Relaxed crystal structures

Be32Se31Br (P-43m), relaxed in r2SCAN:
{"group": "P-43m", "cell": {"a": 10.343}, "sites": [["Be", "4e", 0.1249, 0.1249, 0.1249], ["Be", "4e", 0.6365, 0.6365, 0.6365], ["Be", "12i", 0.1243, 0.1243, 0.6257], ["Be", "12i", 0.375, 0.375, 0.124], ["Se", "1a", 0, 0, 0], ["Se", "3c", 0, 0.5, 0.5], ["Se", "3d", 0.5, 0, 0], ["Se", "12i", 0.2493, 0.2493, 0.4995], ["Se", "12i", 0.25, 0.25, 0.0001], ["Br", "1b", 0.5, 0.5, 0.5]]}

Be32AsSe31 (P-43m), relaxed in r2SCAN:
{"group": "P-43m", "cell": {"a": 10.333}, "sites": [["Be", "4e", 0.1236, 0.1236, 0.1236], ["Be", "4e", 0.6251, 0.6251, 0.6251], ["Be", "12i", 0.1249, 0.1249, 0.6254], ["Be", "12i", 0.375, 0.375, 0.1249], ["As", "1a", 0, 0, 0], ["Se", "1b", 0.5, 0.5, 0.5], ["Se", "3c", 0, 0.5, 0.5], ["Se", "3d", 0.5, 0, 0], ["Se", "12i", 0.25, 0.25, 0.4999], ["Se", "12i", 0.2504, 0.2504, 0.9999]]}

Be32OSe31 (P-43m), relaxed in r2SCAN:
{"group": "P-43m", "cell": {"a": 10.252}, "sites": [["Be", "4e", 0.1009, 0.1009, 0.1009], ["Be", "4e", 0.6251, 0.6251, 0.6251], ["Be", "12i", 0.1248, 0.1248, 0.6264], ["Be", "12i", 0.3721, 0.3721, 0.1248], ["O", "1a", 0, 0, 0], ["Se", "1b", 0.5, 0.5, 0.5], ["Se", "3c", 0, 0.5, 0.5], ["Se", "3d", 0.5, 0, 0], ["Se", "12i", 0.2431, 0.2431, 0], ["Se", "12i", 0.2493, 0.2493, 0.4998]]}

Be32Se31S (P-43m), relaxed in r2SCAN:
{"group": "P-43m", "cell": {"a": 10.316}, "sites": [["Be", "4e", 0.125, 0.125, 0.125], ["Be", "4e", 0.6201, 0.6201, 0.6201], ["Be", "12i", 0.1257, 0.1257, 0.6249], ["Be", "12i", 0.375, 0.375, 0.1253], ["Se", "1a", 0, 0, 0], ["Se", "3c", 0, 0.5, 0.5], ["Se", "3d", 0.5, 0, 0], ["Se", "12i", 0.2501, 0.2501, 0.9999], ["Se", "12i", 0.2514, 0.2514, 0.5], ["S", "1b", 0.5, 0.5, 0.5]]}

Be32Se31Cl (P-43m), relaxed in r2SCAN:
{"group": "P-43m", "cell": {"a": 10.328}, "sites": [["Be", "4e", 0.1249, 0.1249, 0.1249], ["Be", "4e", 0.6332, 0.6332, 0.6332], ["Be", "12i", 0.1248, 0.1248, 0.6256], ["Be", "12i", 0.3751, 0.3751, 0.1242], ["Se", "1a", 0, 0, 0], ["Se", "3c", 0, 0.5, 0.5], ["Se", "3d", 0.5, 0, 0], ["Se", "12i", 0.2501, 0.2501, 0.0001], ["Se", "12i", 0.2504, 0.2504, 0.4994], ["Cl", "1b", 0.5, 0.5, 0.5]]}

Be32TeSe31 (P-43m), relaxed in r2SCAN:
{"group": "P-43m", "cell": {"a": 10.366}, "sites": [["Be", "4e", 0.1326, 0.1326, 0.1326], ["Be", "4e", 0.625, 0.625, 0.625], ["Be", "12i", 0.1251, 0.1251, 0.6245], ["Be", "12i", 0.3761, 0.3761, 0.1251], ["Te", "1a", 0, 0, 0], ["Se", "1b", 0.5, 0.5, 0.5], ["Se", "3c", 0, 0.5, 0.5], ["Se", "3d", 0.5, 0, 0], ["Se", "12i", 0.2503, 0.2503, 0.5001], ["Se", "12i", 0.2524, 0.2524, 0.0002]]}

Be32Se31I (P-43m), relaxed in r2SCAN:
{"group": "P-43m", "cell": {"a": 10.366}, "sites": [["Be", "4e", 0.1249, 0.1249, 0.1249], ["Be", "4e", 0.6409, 0.6409, 0.6409], ["Be", "12i", 0.1235, 0.1235, 0.6259], ["Be", "12i", 0.3749, 0.3749, 0.1236], ["Se", "1a", 0, 0, 0], ["Se", "3c", 0, 0.5, 0.5], ["Se", "3d", 0.5, 0, 0], ["Se", "12i", 0.2476, 0.2476, 0.4996], ["Se", "12i", 0.2498, 0.2498, 0.0002], ["I", "1b", 0.5, 0.5, 0.5]]}
